Relaxed structures from a DFT study of an interstitial O2 molecule in amorphous In-Zn oxide (In:Zn = 1:3)

They can include metastable forms and reference structures, such as a clean host or a free molecule. Learned potentials proposed many of the starting structures, and made any amorphous part.

A periodic cell (In18O83Zn54, net moment 2 μB), relaxed in r2SCAN:
155
Lattice="12.3602 0 0 0 12.3602 0 0 0 12.3602" pbc="T T T"
O 11.106 10.01 0.087
O 7.55 10.74 0.226
O 5.011 6.977 0.374
O 1.077 7.995 0.446
Zn 3.547 1.529 0.523
Zn 0.662 9.958 0.506
O 6.423 10.341 0.52
O 2.857 4.884 0.743
O 11.457 3.261 0.945
In 1.163 3.596 0.89
O 6.796 4.324 0.882
O 6.582 0.849 0.972
O 1.576 1.441 1.024
Zn 8.793 3.992 1.044
Zn 11.542 7.053 1.033
O 3.907 11.895 0.965
Zn 2.027 6.527 1.353
Zn 4.081 8.574 1.375
O 10.198 12.235 1.435
O 9.694 5.622 1.501
O 8.761 8.631 1.482
Zn 8.355 0.359 1.715
Zn 6.325 2.64 1.792
Zn 5.96 5.9 1.775
Zn 10.826 1.669 1.868
O 0.307 5.605 1.948
Zn 10.336 9.929 1.887
Zn 2.194 12.037 1.913
O 4.425 2.267 1.98
O 8.868 2.298 2.018
O 1.116 10.526 2.321
Zn 3.667 3.958 2.391
Zn 11.033 4.564 2.428
O 11.447 8.275 2.542
In 5.39 12.053 2.453
Zn 8.942 6.914 2.619
In 7.125 9.238 2.622
O 2.863 7.684 2.681
O 5.063 9.749 2.674
O 7.411 11.405 2.831
O 6.982 7.105 2.926
Zn 1.065 8.618 2.877
O 1.839 3.623 2.954
O 4.798 5.186 3.298
O 11.846 1.685 3.562
Zn 1.418 1.927 3.708
O 2.381 0.274 3.751
O 6.577 2.343 3.823
Zn 1.208 5.281 3.768
O 10.113 10.541 3.781
O 10.073 3.984 4.034
In 8.577 2.635 4.1
Zn 11.044 12.297 4.109
Zn 3.918 6.693 4.201
Zn 1.465 10.915 4.405
O 9.441 7.092 4.538
Zn 8.355 11.25 4.547
Zn 5.621 3.953 4.612
In 10.834 8.704 4.564
O 5.135 12.111 4.571
O 9.341 0.773 4.653
O 7.226 9.352 4.734
O 0.526 9.023 4.773
In 5.093 9.871 4.925
Zn 11.65 3.018 5.048
Zn 3.546 0.939 5.129
O 12.177 4.905 5.051
O 2.23 6.22 5.124
In 7.201 7.219 5.139
O 7.106 5.075 5.168
Zn 10.333 5.52 5.215
O 2.976 9.851 5.189
O 5.09 7.678 5.435
O 0.081 11.908 5.459
Zn 2.007 8.094 5.602
In 6.335 1.142 5.747
O 1.68 2.547 5.727
O 4.598 2.602 5.685
O 7.574 11.777 6.272
O 7.927 2.496 6.448
O 10.218 9.262 6.522
Zn 9.527 1.209 6.585
Zn 0.666 5.626 6.58
Zn 11.612 10.639 6.703
O 2.832 0.156 6.796
In 0.796 1.006 6.831
O 11.31 2.258 6.823
In 3.118 3.605 6.91
In 7.951 4.744 6.993
O 9.988 5.062 7.11
O 12.068 7.183 7.094
O 5.014 9.97 7.117
O 7.967 6.991 7.179
Zn 8.901 10.528 7.192
In 2.955 10.42 7.253
O 4.215 5.337 7.41
Zn 10.136 7.352 7.353
Zn 4.794 7.946 7.388
O 10.26 11.956 7.422
O 2.715 8.079 7.558
O 0.876 10.259 7.662
Zn 6.326 11.211 7.8
O 5.859 0.793 7.881
O 1.549 4.75 8.023
Zn 0.737 8.323 8.14
Zn 10.663 3.564 8.192
Zn 3.963 0.596 8.376
Zn 2.826 6.282 8.423
Zn 7.239 2.176 8.47
O 7.681 9.971 8.558
O 3.357 2.462 8.685
O 7.024 4.202 8.733
Zn 5.446 5.384 8.842
O 9.345 2.077 8.894
O 0.593 0.784 8.954
In 7.685 7.832 9.108
O 5.541 7.378 9.153
O 9.867 7.771 9.244
O 3.085 11.295 9.248
In 10.699 0.455 9.252
In 0.967 11.035 9.631
O 11.271 4.552 9.836
Zn 1.913 1.973 9.942
Zn 0.93 4.823 9.898
O 11.231 10.906 9.93
O 0.749 8.828 10.014
Zn 4.646 2.726 10.164
Zn 10.047 5.976 10.294
O 2.407 6.23 10.36
Zn 7.538 10.674 10.36
O 6.62 2.219 10.478
O 5.724 11.462 10.53
O 5.047 4.565 10.621
In 11.064 8.909 10.597
O 8.113 6.187 10.745
Zn 8.655 1.729 10.81
O 8.778 12.181 10.755
O 3.591 1.265 11.01
In 7.15 4.353 11.034
O 7.323 8.762 11.008
O 1.039 3.271 11.099
Zn 2.125 8.025 11.136
Zn 5.433 8.15 11.128
O 11.225 1.179 11.231
Zn 11.102 3.218 11.329
In 3.752 11.212 11.269
Zn 6.199 0.633 11.491
O 9.053 3.432 11.533
Zn 3.87 5.661 11.657
O 3.753 9.106 11.723
O 1.487 11.369 11.678
O 10.56 7.235 11.76
Zn 10.341 11.737 11.903
Zn 0.535 0.718 11.99
Zn 8.589 7.647 12.125

A periodic cell (In18O83Zn54, net moment 2 μB), relaxed in HSE06:
155
Lattice="12.3602 0 0 0 12.3602 0 0 0 12.3602" pbc="T T T"
O 11.071 10.029 0.071
O 7.465 10.607 0.316
O 4.999 6.973 0.367
O 1.061 8.013 0.439
Zn 3.552 1.509 0.529
Zn 0.628 9.974 0.506
O 6.327 10.272 0.476
O 2.822 4.896 0.724
O 11.472 3.268 0.944
In 1.166 3.587 0.889
O 6.806 4.324 0.869
O 6.582 0.818 1.022
O 1.561 1.444 1.017
Zn 8.795 4.004 1.026
Zn 11.521 7.063 1.032
O 3.906 11.887 0.987
Zn 1.995 6.535 1.345
Zn 4.071 8.568 1.366
O 10.214 12.254 1.424
O 9.703 5.626 1.51
O 8.736 8.613 1.499
Zn 8.372 0.363 1.742
Zn 6.327 2.631 1.783
Zn 5.958 5.897 1.772
Zn 10.826 1.685 1.879
O 4.427 2.321 1.94
Zn 10.314 9.93 1.877
Zn 2.188 12.051 1.917
O 8.874 2.318 2.019
O 0.295 5.627 1.965
O 1.109 10.539 2.319
Zn 3.652 3.987 2.366
Zn 11.036 4.565 2.429
O 11.433 8.297 2.534
In 5.407 12.011 2.453
Zn 8.942 6.901 2.64
O 2.849 7.686 2.669
In 7.133 9.2 2.677
O 5.084 9.73 2.683
O 7.424 11.356 2.814
O 1.831 3.634 2.942
Zn 1.054 8.632 2.869
O 6.984 7.082 2.954
O 4.793 5.185 3.298
O 11.853 1.696 3.571
Zn 1.425 1.944 3.715
O 2.388 0.291 3.752
O 6.594 2.351 3.833
Zn 1.191 5.277 3.777
O 10.116 10.547 3.782
O 10.067 3.982 4.041
In 8.584 2.637 4.089
Zn 11.054 12.305 4.111
Zn 3.907 6.689 4.194
Zn 1.475 10.922 4.394
In 10.829 8.714 4.546
Zn 8.362 11.255 4.533
O 9.35 0.79 4.639
Zn 5.627 3.955 4.61
O 9.456 7.099 4.553
O 5.161 12.102 4.56
O 0.511 9.027 4.77
O 7.208 9.335 4.766
In 5.076 9.854 4.921
Zn 3.569 0.926 5.128
Zn 11.628 3.01 5.065
O 12.174 4.887 5.067
O 2.214 6.24 5.116
O 7.097 5.083 5.199
Zn 10.335 5.515 5.224
In 7.191 7.209 5.163
O 2.97 9.856 5.199
O 5.082 7.675 5.432
O 0.098 11.917 5.456
Zn 1.992 8.106 5.605
In 6.345 1.151 5.739
O 1.719 2.546 5.739
O 4.615 2.592 5.69
O 7.613 11.798 6.256
O 7.926 2.487 6.46
O 10.237 9.267 6.504
Zn 9.512 1.188 6.583
Zn 0.681 5.628 6.578
Zn 11.633 10.637 6.684
O 2.846 0.144 6.795
In 0.835 1.006 6.805
O 11.333 2.232 6.844
In 3.147 3.582 6.934
In 7.951 4.74 7.001
O 9.974 5.046 7.106
O 12.073 7.168 7.126
O 4.996 9.97 7.1
O 7.97 6.985 7.187
Zn 8.931 10.526 7.207
In 2.949 10.421 7.26
O 4.218 5.317 7.416
Zn 10.143 7.383 7.359
Zn 4.782 7.951 7.384
O 10.283 11.953 7.423
O 2.706 8.079 7.563
O 0.878 10.267 7.68
Zn 6.343 11.194 7.724
O 5.867 0.77 7.856
O 1.563 4.736 8.019
Zn 10.676 3.576 8.185
Zn 0.74 8.33 8.151
Zn 3.974 0.579 8.382
Zn 2.831 6.27 8.416
Zn 7.22 2.168 8.468
O 7.674 9.953 8.522
O 3.399 2.45 8.694
O 7.027 4.192 8.726
O 0.641 0.785 8.93
O 9.387 2.043 8.884
Zn 5.446 5.366 8.851
O 5.54 7.366 9.139
In 7.68 7.82 9.107
In 10.839 0.522 9.175
O 9.858 7.808 9.248
O 3.075 11.28 9.254
In 0.966 11.029 9.645
O 11.276 4.576 9.827
Zn 1.945 1.996 9.948
Zn 0.933 4.837 9.891
O 0.713 8.851 10.024
O 11.204 10.967 9.95
Zn 4.685 2.669 10.206
Zn 10.045 5.998 10.296
Zn 7.478 10.657 10.305
O 2.408 6.251 10.355
O 6.649 2.213 10.476
O 5.056 4.538 10.626
In 11.04 8.943 10.597
O 5.703 11.479 10.553
O 8.104 6.179 10.722
Zn 8.747 1.754 10.768
O 3.547 1.256 11.014
In 7.158 4.342 11.024
O 7.308 8.751 10.99
O 8.568 12.206 10.964
O 1.028 3.278 11.095
Zn 2.111 8.046 11.134
Zn 5.409 8.137 11.107
O 11.199 1.194 11.193
Zn 11.125 3.249 11.328
In 3.756 11.243 11.274
Zn 6.44 0.57 11.5
O 9.072 3.465 11.516
Zn 3.868 5.64 11.646
O 3.746 9.126 11.716
O 1.465 11.381 11.675
O 10.542 7.265 11.753
Zn 10.283 11.757 11.873
Zn 0.503 0.72 11.995
Zn 8.575 7.654 12.114

A periodic cell (In18O83Zn54, charge -1, net moment 1 μB), relaxed in r2SCAN:
155
Lattice="12.3602 0 0 0 12.3602 0 0 0 12.3602" pbc="T T T"
O 11.196 9.951 0.131
O 4.709 6.853 0.412
O 6.275 9.461 0.432
Zn 3.58 1.479 0.517
O 1.147 7.941 0.514
Zn 0.725 9.917 0.523
O 2.845 4.769 0.775
In 1.161 3.538 0.932
O 6.756 4.312 0.873
O 3.917 11.849 0.949
O 6.549 0.82 0.994
O 1.582 1.399 1.026
O 11.46 3.241 0.953
Zn 11.66 7.07 1.038
Zn 8.759 3.976 1.054
Zn 2.152 6.481 1.386
Zn 4.061 8.633 1.372
Zn 8.39 0.262 1.504
O 9.639 5.586 1.548
O 10.296 12.193 1.459
O 8.898 8.595 1.621
Zn 6.303 2.61 1.776
Zn 5.877 5.898 1.752
Zn 10.841 1.641 1.863
O 8.873 2.236 1.93
Zn 10.407 9.904 1.916
Zn 2.223 12.016 1.922
O 4.41 2.216 2.006
O 0.348 5.567 1.964
O 1.179 10.487 2.343
Zn 11.04 4.579 2.404
In 5.426 12 2.429
Zn 3.663 3.895 2.451
In 7.105 9.229 2.491
O 11.537 8.219 2.6
Zn 8.903 6.88 2.668
O 2.899 7.672 2.731
O 5.012 9.794 2.716
O 7.47 11.347 2.699
O 6.926 7.097 2.893
Zn 1.119 8.586 2.929
O 1.834 3.577 3.001
O 4.775 5.159 3.325
O 11.852 1.646 3.574
O 2.4 0.248 3.77
Zn 1.424 1.888 3.751
O 6.594 2.345 3.825
Zn 1.211 5.261 3.774
O 10.151 10.51 3.813
In 8.604 2.547 4.006
O 10.08 3.916 4.003
Zn 11.057 12.255 4.089
Zn 3.93 6.689 4.233
Zn 1.488 10.893 4.42
Zn 8.336 11.187 4.489
O 9.339 0.723 4.644
Zn 5.652 3.944 4.615
O 9.441 7.062 4.58
In 10.857 8.665 4.579
O 5.191 12.11 4.561
O 7.221 9.348 4.658
O 0.537 9.056 4.818
In 5.102 9.864 4.924
O 12.173 4.841 5.046
Zn 3.6 0.906 5.119
Zn 11.632 2.961 5.061
O 2.23 6.199 5.142
In 7.199 7.24 5.138
O 7.106 5.093 5.173
Zn 10.329 5.457 5.166
O 2.986 9.825 5.227
O 5.099 7.673 5.471
O 0.094 11.899 5.473
O 4.628 2.583 5.696
Zn 1.976 8.07 5.653
In 6.37 1.121 5.773
O 1.704 2.534 5.753
O 7.589 11.735 6.262
O 7.934 2.463 6.508
O 10.217 9.232 6.54
Zn 9.497 1.135 6.57
Zn 0.692 5.574 6.554
Zn 11.608 10.619 6.689
O 2.87 0.125 6.79
In 0.851 0.974 6.826
O 11.309 2.194 6.853
In 3.161 3.577 6.931
In 7.944 4.761 6.995
O 12.136 7.187 6.957
O 9.992 5.024 7.068
O 5.022 9.967 7.13
O 7.927 6.994 7.212
Zn 8.882 10.488 7.203
Zn 10.176 7.259 7.268
In 2.95 10.386 7.282
O 4.241 5.335 7.431
Zn 4.842 7.966 7.423
O 10.255 11.921 7.452
O 2.719 8.074 7.608
O 0.856 10.254 7.704
O 5.875 0.77 7.908
Zn 6.324 11.195 7.873
O 1.57 4.714 8.005
Zn 10.657 3.541 8.172
Zn 0.659 8.301 8.16
Zn 3.97 0.568 8.383
Zn 2.814 6.265 8.398
Zn 7.278 2.161 8.512
O 7.655 9.963 8.595
O 3.401 2.443 8.702
O 7.069 4.212 8.762
Zn 5.489 5.389 8.841
O 0.671 0.765 8.954
O 9.365 2.024 8.958
O 10.037 7.536 9.145
In 10.867 0.541 9.18
O 5.627 7.402 9.208
In 7.867 7.874 9.203
O 3.092 11.268 9.264
In 0.951 10.972 9.69
O 11.29 4.484 9.801
Zn 0.924 4.773 9.873
Zn 1.973 1.952 9.988
O 0.606 8.806 10.021
O 11.181 11.008 10.028
Zn 4.737 2.634 10.174
Zn 10.079 5.918 10.34
O 2.367 6.192 10.338
O 6.672 2.193 10.498
Zn 7.671 10.659 10.493
O 5.816 11.344 10.549
O 5.05 4.528 10.592
In 10.853 8.922 10.607
O 8.089 6.281 10.792
Zn 8.779 1.767 10.883
O 8.713 9.11 10.888
O 3.609 1.221 11.006
In 7.161 4.387 11.036
Zn 5.006 7.892 11.002
O 1.063 3.252 11.111
Zn 1.972 7.967 11.117
O 11.211 1.204 11.219
Zn 11.15 3.231 11.34
In 3.824 11.176 11.265
O 8.55 12.269 11.312
Zn 6.436 0.504 11.49
O 9.086 3.539 11.515
Zn 3.76 5.477 11.622
O 3.594 9.076 11.679
O 1.495 11.361 11.694
O 10.694 7.117 11.774
Zn 10.38 11.664 11.904
Zn 0.504 0.677 12.013
O 6.651 8.406 12.059
Zn 8.759 7.646 12.255

A periodic cell (In18O83Zn54, charge -1, net moment 1 μB), relaxed in HSE06:
155
Lattice="12.3602 0 0 0 12.3602 0 0 0 12.3602" pbc="T T T"
O 11.169 9.978 0.114
O 4.685 6.848 0.415
O 6.29 9.46 0.447
Zn 3.568 1.471 0.526
O 1.127 7.957 0.526
Zn 0.696 9.935 0.52
O 2.8 4.775 0.761
O 11.46 3.238 0.943
In 1.149 3.525 0.93
O 6.755 4.313 0.858
O 6.544 0.808 1.014
O 1.571 1.403 1.026
Zn 8.749 3.981 1.035
Zn 11.643 7.09 1.032
O 3.913 11.85 0.967
Zn 2.111 6.48 1.389
Zn 4.021 8.622 1.383
O 10.274 12.212 1.444
Zn 8.382 0.284 1.55
O 9.625 5.593 1.543
O 8.877 8.599 1.621
Zn 5.864 5.894 1.748
Zn 6.299 2.608 1.775
Zn 10.824 1.653 1.886
Zn 10.377 9.926 1.902
Zn 2.215 12.026 1.932
O 4.407 2.267 1.974
O 8.864 2.261 1.953
O 0.321 5.585 1.976
O 1.17 10.497 2.342
Zn 3.634 3.919 2.436
Zn 11.023 4.581 2.381
In 5.431 11.968 2.425
In 7.101 9.216 2.515
O 11.506 8.248 2.588
Zn 8.895 6.883 2.672
O 2.863 7.668 2.732
O 5.013 9.78 2.714
O 7.461 11.328 2.699
O 6.919 7.094 2.891
Zn 1.091 8.602 2.931
O 1.81 3.586 2.993
O 4.765 5.154 3.328
O 11.859 1.651 3.581
O 2.405 0.26 3.775
Zn 1.43 1.9 3.769
O 6.6 2.34 3.826
Zn 1.169 5.255 3.782
O 10.138 10.531 3.82
In 8.592 2.576 4.022
O 10.074 3.925 3.998
Zn 11.058 12.27 4.13
Zn 3.898 6.683 4.225
Zn 1.495 10.894 4.422
In 10.821 8.686 4.545
Zn 8.327 11.195 4.48
O 9.343 0.759 4.633
Zn 5.662 3.942 4.606
O 9.43 7.077 4.589
O 5.209 12.098 4.552
O 7.198 9.334 4.662
O 0.496 9.055 4.821
In 5.07 9.836 4.904
Zn 3.615 0.881 5.131
Zn 11.604 2.961 5.056
O 12.149 4.84 5.077
O 7.148 5.073 5.141
O 2.208 6.203 5.131
In 7.163 7.226 5.129
Zn 10.299 5.457 5.164
O 2.964 9.813 5.242
O 5.077 7.67 5.443
O 0.113 11.903 5.486
O 4.649 2.569 5.698
Zn 1.909 8.058 5.698
In 6.382 1.124 5.759
O 1.74 2.528 5.774
O 7.646 11.754 6.253
O 7.931 2.469 6.495
Zn 0.768 5.509 6.546
O 10.27 9.182 6.545
Zn 9.488 1.117 6.572
Zn 11.665 10.58 6.687
O 2.876 0.111 6.8
In 0.864 0.981 6.823
O 11.312 2.208 6.852
In 3.209 3.54 6.956
In 7.91 4.806 7.001
O 12.328 7.168 7.03
O 9.959 5.111 7.086
O 5.029 9.967 7.096
O 7.635 6.959 7.241
Zn 8.942 10.466 7.216
Zn 10.417 7.256 7.316
In 2.974 10.381 7.288
O 4.272 5.294 7.443
Zn 4.896 7.964 7.415
O 10.297 11.904 7.432
O 2.777 8.063 7.63
O 0.898 10.238 7.726
Zn 6.368 11.176 7.779
O 5.893 0.746 7.88
O 1.618 4.671 8.024
Zn 10.637 3.565 8.151
Zn 0.799 8.3 8.252
Zn 3.995 0.54 8.386
Zn 2.854 6.235 8.403
Zn 7.271 2.164 8.488
O 7.668 9.955 8.563
O 3.436 2.411 8.708
O 7.079 4.199 8.758
O 0.677 0.764 8.937
O 9.385 2.006 8.925
Zn 5.525 5.422 8.854
O 10.013 7.538 9.126
In 10.884 0.533 9.158
O 5.605 7.419 9.247
In 7.859 7.864 9.174
O 3.1 11.254 9.276
In 0.958 10.984 9.694
O 11.285 4.494 9.792
Zn 0.926 4.768 9.871
Zn 1.992 1.953 9.977
O 11.192 11.009 10.003
O 0.6 8.835 10.075
Zn 4.75 2.632 10.19
Zn 10.066 5.925 10.343
O 2.365 6.202 10.34
O 6.681 2.184 10.49
Zn 7.658 10.655 10.457
O 5.06 4.527 10.594
In 10.835 8.942 10.599
O 5.805 11.331 10.602
Zn 8.778 1.771 10.834
O 8.079 6.274 10.771
O 8.705 9.102 10.851
O 3.615 1.221 11.014
In 7.163 4.383 11.029
Zn 4.987 7.909 11.024
O 1.06 3.237 11.106
Zn 1.971 7.967 11.145
O 11.21 1.197 11.193
Zn 11.149 3.222 11.324
In 3.821 11.183 11.278
O 8.54 12.271 11.259
Zn 6.462 0.498 11.501
O 9.081 3.535 11.5
Zn 3.758 5.463 11.625
O 3.582 9.095 11.707
O 1.488 11.376 11.689
O 10.684 7.141 11.758
Zn 10.349 11.686 11.887
Zn 0.498 0.685 12.009
O 6.635 8.433 12.082
Zn 8.754 7.667 12.236

A periodic cell (In18O83Zn54, charge -2), relaxed in r2SCAN:
155
Lattice="12.3602 0 0 0 12.3602 0 0 0 12.3602" pbc="T T T"
O 11.229 9.956 0.14
Zn 3.564 1.492 0.526
O 4.398 6.766 0.467
O 1.202 7.916 0.506
Zn 0.762 9.888 0.522
O 6.146 9.052 0.56
O 2.849 4.657 0.743
O 6.72 4.34 0.842
O 11.431 3.246 0.948
In 1.123 3.555 0.947
O 3.925 11.856 0.936
O 6.547 0.863 1.002
O 1.568 1.403 1.038
Zn 11.738 7.07 1.011
Zn 8.722 3.971 1.054
Zn 2.419 6.527 1.299
Zn 4.2 8.706 1.369
Zn 8.393 0.272 1.494
O 10.31 12.2 1.463
O 9.585 5.57 1.571
Zn 5.846 5.985 1.675
O 8.928 8.636 1.684
Zn 6.28 2.653 1.775
Zn 10.835 1.651 1.87
O 8.871 2.238 1.936
O 0.353 5.552 1.933
Zn 10.44 9.906 1.925
Zn 2.237 12.005 1.915
O 4.403 2.172 2.048
O 1.188 10.483 2.342
Zn 11.025 4.613 2.393
Zn 3.659 3.878 2.451
In 7.086 9.257 2.469
In 5.422 12.068 2.454
O 11.585 8.209 2.594
Zn 8.87 6.897 2.66
O 2.957 7.728 2.75
O 7.473 11.378 2.697
O 5.004 9.921 2.785
O 6.897 7.107 2.914
Zn 1.162 8.566 2.921
O 1.833 3.586 3.016
O 4.765 5.166 3.303
O 11.859 1.649 3.573
Zn 1.431 1.885 3.731
Zn 1.218 5.312 3.721
O 2.411 0.247 3.764
O 6.595 2.379 3.818
O 10.178 10.516 3.822
In 8.606 2.551 4.01
O 10.088 3.913 4.006
Zn 11.068 12.26 4.079
Zn 3.956 6.71 4.225
Zn 1.495 10.89 4.41
Zn 8.346 11.183 4.484
O 9.346 0.721 4.631
Zn 5.647 3.973 4.602
O 9.448 7.066 4.575
In 10.875 8.657 4.561
O 5.2 12.16 4.596
O 7.231 9.368 4.657
O 0.551 9.059 4.82
In 5.113 9.899 4.942
O 12.186 4.862 5.013
Zn 3.592 0.93 5.124
Zn 11.655 2.98 5.052
O 2.236 6.218 5.12
In 7.202 7.262 5.134
O 7.095 5.114 5.184
Zn 10.335 5.462 5.158
O 2.992 9.845 5.244
O 5.104 7.695 5.492
O 0.104 11.902 5.468
Zn 2.005 8.086 5.645
O 1.705 2.527 5.747
O 4.63 2.607 5.698
In 6.375 1.145 5.781
O 7.612 11.752 6.273
O 7.953 2.464 6.49
Zn 0.705 5.6 6.517
O 10.219 9.24 6.523
Zn 9.499 1.117 6.556
Zn 11.615 10.614 6.669
O 2.866 0.134 6.79
In 0.847 0.976 6.826
O 11.309 2.198 6.842
In 3.154 3.585 6.924
In 7.947 4.78 6.995
O 12.125 7.19 6.957
O 9.995 5.02 7.058
O 5.024 9.993 7.145
O 7.949 7.012 7.213
Zn 8.89 10.482 7.224
Zn 10.163 7.279 7.265
In 2.946 10.396 7.293
O 4.23 5.339 7.428
Zn 4.854 7.993 7.448
O 10.27 11.919 7.451
O 2.716 8.085 7.61
O 0.851 10.259 7.71
O 5.875 0.777 7.914
Zn 6.348 11.206 7.876
O 1.553 4.713 7.975
Zn 10.649 3.537 8.161
Zn 0.643 8.304 8.162
Zn 3.966 0.578 8.375
Zn 2.8 6.269 8.379
Zn 7.288 2.155 8.506
O 7.657 9.971 8.617
O 3.387 2.446 8.696
O 7.036 4.181 8.72
Zn 5.497 5.416 8.824
O 0.667 0.768 8.953
O 9.357 2.012 8.965
O 10.062 7.571 9.144
In 10.868 0.539 9.18
O 5.629 7.407 9.218
In 7.87 7.876 9.23
O 3.085 11.295 9.263
In 0.944 10.971 9.697
O 11.271 4.483 9.79
Zn 0.896 4.761 9.842
Zn 1.966 1.957 9.996
O 0.604 8.806 10.025
O 11.178 11.013 10.038
Zn 4.743 2.629 10.151
Zn 10.091 5.939 10.333
O 2.32 6.172 10.304
O 6.67 2.188 10.491
O 5.053 4.523 10.556
In 10.847 8.926 10.629
Zn 7.616 10.614 10.574
O 5.811 11.35 10.587
O 8.129 6.208 10.66
Zn 8.778 1.738 10.897
O 8.72 9.124 10.908
O 3.605 1.248 11.013
In 7.167 4.375 11.005
O 1.03 3.248 11.098
Zn 5.074 7.841 11.107
Zn 2.007 7.972 11.091
O 11.203 1.2 11.219
Zn 11.133 3.231 11.336
In 3.816 11.167 11.262
O 8.535 12.254 11.362
Zn 6.422 0.52 11.51
O 9.073 3.507 11.526
Zn 3.685 5.377 11.545
O 3.61 9.073 11.595
O 1.496 11.365 11.696
O 10.652 7.127 11.811
Zn 10.381 11.655 11.913
Zn 0.492 0.677 12.028
O 6.686 7.846 12.225
Zn 8.705 7.696 12.287

A periodic cell (In18O83Zn54, charge -2), relaxed in HSE06:
155
Lattice="12.3602 0 0 0 12.3602 0 0 0 12.3602" pbc="T T T"
O 11.215 9.971 0.131
Zn 3.56 1.478 0.529
O 4.409 6.759 0.462
O 1.195 7.928 0.501
Zn 0.745 9.9 0.519
O 6.139 9.05 0.592
O 2.823 4.668 0.736
O 6.727 4.334 0.834
O 11.441 3.242 0.945
In 1.122 3.55 0.946
O 3.925 11.849 0.944
O 6.542 0.843 1.018
O 1.568 1.406 1.034
Zn 8.723 3.978 1.042
Zn 11.734 7.078 1.013
Zn 2.401 6.532 1.293
Zn 4.2 8.689 1.368
Zn 8.389 0.27 1.51
O 10.299 12.209 1.453
O 9.588 5.567 1.587
Zn 5.843 5.965 1.69
O 8.912 8.636 1.688
Zn 6.287 2.641 1.78
Zn 10.826 1.656 1.877
O 8.863 2.245 1.94
O 0.35 5.558 1.936
Zn 10.426 9.907 1.92
Zn 2.239 12.013 1.926
O 4.409 2.204 2.021
O 1.187 10.491 2.338
Zn 3.647 3.888 2.436
Zn 11.028 4.608 2.391
In 5.43 12.031 2.447
In 7.081 9.239 2.487
O 11.573 8.225 2.591
Zn 8.879 6.901 2.671
O 2.949 7.723 2.743
O 7.469 11.356 2.696
O 5.004 9.911 2.798
O 6.904 7.097 2.922
Zn 1.156 8.579 2.915
O 1.824 3.584 3.005
O 4.76 5.157 3.311
O 11.855 1.652 3.577
Zn 1.425 1.892 3.744
Zn 1.204 5.298 3.728
O 2.41 0.257 3.77
O 6.611 2.389 3.831
O 10.176 10.522 3.824
In 8.611 2.544 4.004
O 10.076 3.909 4.009
Zn 11.067 12.265 4.103
Zn 3.945 6.705 4.223
Zn 1.498 10.894 4.413
Zn 8.342 11.179 4.477
O 9.348 0.735 4.639
Zn 5.657 3.975 4.613
O 9.463 7.076 4.586
In 10.871 8.672 4.55
O 5.213 12.159 4.584
O 7.213 9.355 4.66
O 0.539 9.061 4.814
In 5.099 9.886 4.937
O 12.175 4.85 5.017
Zn 3.601 0.916 5.132
Zn 11.628 2.975 5.056
O 2.221 6.23 5.113
In 7.196 7.263 5.139
O 7.09 5.13 5.213
Zn 10.325 5.454 5.162
O 2.987 9.845 5.255
O 5.102 7.694 5.488
O 0.112 11.909 5.479
O 4.64 2.599 5.706
Zn 1.984 8.091 5.657
In 6.379 1.146 5.775
O 1.731 2.517 5.761
O 7.626 11.753 6.261
O 7.94 2.456 6.501
Zn 0.71 5.592 6.511
O 10.233 9.244 6.512
Zn 9.496 1.118 6.569
Zn 11.629 10.614 6.677
O 2.863 0.124 6.795
In 0.855 0.98 6.825
O 11.321 2.195 6.847
In 3.17 3.564 6.938
In 7.946 4.801 7.007
O 12.144 7.183 6.976
O 9.982 5.015 7.059
O 5.011 9.996 7.128
O 7.945 7.019 7.214
Zn 8.909 10.485 7.235
Zn 10.182 7.298 7.269
In 2.944 10.398 7.294
O 4.231 5.312 7.439
Zn 4.847 8.002 7.445
O 10.28 11.919 7.457
O 2.719 8.078 7.616
O 0.863 10.254 7.718
Zn 6.361 11.193 7.821
O 5.879 0.76 7.898
O 1.56 4.699 7.97
Zn 10.645 3.538 8.164
Zn 0.66 8.304 8.177
Zn 3.974 0.563 8.375
Zn 2.803 6.251 8.374
Zn 7.28 2.161 8.49
O 7.654 9.967 8.604
O 3.405 2.434 8.696
O 7.042 4.187 8.719
Zn 5.503 5.421 8.832
O 0.673 0.761 8.942
O 9.381 1.997 8.951
O 10.062 7.582 9.145
In 10.888 0.533 9.177
O 5.634 7.41 9.208
In 7.878 7.876 9.222
O 3.085 11.281 9.268
In 0.948 10.966 9.697
O 11.271 4.489 9.797
Zn 0.898 4.754 9.839
Zn 1.982 1.954 9.987
O 0.595 8.814 10.036
O 11.19 11.013 10.027
Zn 4.751 2.629 10.161
Zn 10.088 5.954 10.339
O 2.324 6.171 10.302
O 6.681 2.185 10.482
Zn 7.613 10.623 10.549
O 5.065 4.521 10.564
O 8.116 6.212 10.647
In 10.844 8.933 10.631
O 5.801 11.341 10.626
Zn 8.776 1.745 10.864
O 8.722 9.13 10.883
O 3.616 1.246 11.013
In 7.172 4.378 11.002
O 1.037 3.237 11.095
Zn 5.075 7.855 11.095
Zn 2.004 7.971 11.09
O 11.209 1.193 11.208
Zn 11.136 3.224 11.332
In 3.815 11.161 11.267
O 8.527 12.261 11.339
Zn 6.435 0.52 11.516
O 9.068 3.51 11.517
Zn 3.689 5.374 11.548
O 3.609 9.075 11.588
O 1.496 11.368 11.685
O 10.641 7.146 11.813
Zn 10.364 11.667 11.902
Zn 0.498 0.676 12.024
O 6.67 7.913 12.216
Zn 8.692 7.728 12.278
